Relaxed point defects in RuMo2Se4 (P-1)

Each is one defect in a periodic cell, named by the atoms that it adds and removes. Nearby atoms may have rearranged, and its site needn't be the most stable one. Unless it was free, the lattice is the bulk crystal's, which may come from another functional.

One Se vacancy (Mo24Ru12Se47), relaxed in r2SCAN+rVV10:
83
Lattice="7.5526 -6.0872 -6.6443 6.9022 7.2076 -6.7064 19.6019 13.5568 -0.2381" pbc="T T T"
Se 25.634 10.316 -12.632
Mo 30.097 11.439 -11.987
Mo 16.938 4.619 -11.807
Se 31.406 13.62 -11.791
Se 21.581 5.826 -10.967
Se 28.001 12.537 -11.047
Mo 30.767 15.989 -10.838
Mo 24.32 9.271 -10.738
Mo 17.894 2.559 -10.625
Ru 25.63 11.617 -10.514
Ru 12.466 4.788 -10.39
Ru 19.198 4.888 -10.425
Ru 28.823 10.412 -9.892
Ru 15.737 3.632 -9.799
Ru 22.071 10.352 -9.835
Mo 23.379 12.703 -9.614
Mo 16.954 5.97 -9.531
Mo 10.521 -0.797 -9.438
Se 26.446 9.486 -9.369
Se 26.134 16.146 -9.397
Se 13.326 2.665 -9.281
Se 19.697 9.436 -9.311
Se 16.618 1.686 -8.558
Se 16.274 8.335 -8.562
Se 23.035 8.412 -8.62
Se 22.716 15.065 -8.645
Se 9.883 1.572 -8.477
Mo 17.592 10.516 -8.369
Mo 24.354 10.59 -8.424
Mo 11.203 3.751 -8.296
Mo 17.929 3.868 -8.333
Se 18.797 12.723 -8.294
Se 25.563 12.799 -8.336
Se 12.704 -0.684 -8.159
Se 12.402 5.962 -8.207
Se 19.124 6.076 -8.244
Se 22.402 5.003 -7.686
Se 22.07 11.647 -7.717
Se 8.914 4.8 -7.585
Se 15.649 4.933 -7.592
Se 9.2 -1.871 -7.518
Se 18.408 9.757 -5.965
Se 25.191 9.824 -6.03
Se 24.83 16.476 -6.047
Se 11.979 3.022 -5.877
Se 11.644 9.662 -5.893
Se 21.678 8.676 -5.41
Se 21.34 15.318 -5.426
Se 8.484 1.867 -5.25
Se 15.237 1.97 -5.311
Se 14.916 8.607 -5.336
Mo 16.125 10.813 -5.259
Mo 22.886 10.884 -5.325
Mo 9.688 4.072 -5.174
Mo 16.446 4.184 -5.218
Se 17.438 12.996 -5.07
Se 24.189 13.071 -5.131
Se 11.344 -0.378 -4.956
Se 10.972 6.286 -4.997
Se 17.772 6.353 -5.02
Se 20.788 11.978 -4.383
Se 14.345 5.273 -4.278
Se 7.937 -1.499 -4.203
Se 7.585 5.188 -4.25
Mo 17.1 8.711 -4.056
Mo 23.522 15.425 -4.142
Mo 10.668 1.973 -3.971
Ru 11.962 4.335 -3.765
Ru 18.408 11.059 -3.849
Ru 5.225 4.22 -3.692
Ru 14.848 9.793 -3.159
Ru 21.611 9.853 -3.231
Ru 8.41 3.06 -3.078
Mo 16.157 12.141 -2.95
Mo 9.711 5.406 -2.865
Mo 3.313 -1.35 -2.775
Se 12.488 8.844 -2.625
Se 6.048 2.099 -2.536
Se 2.629 1.007 -1.774
Mo 17.131 10.037 -1.748
Se 18.342 12.243 -1.671
Mo 3.95 3.192 -1.597
Se 8.407 4.36 -0.96
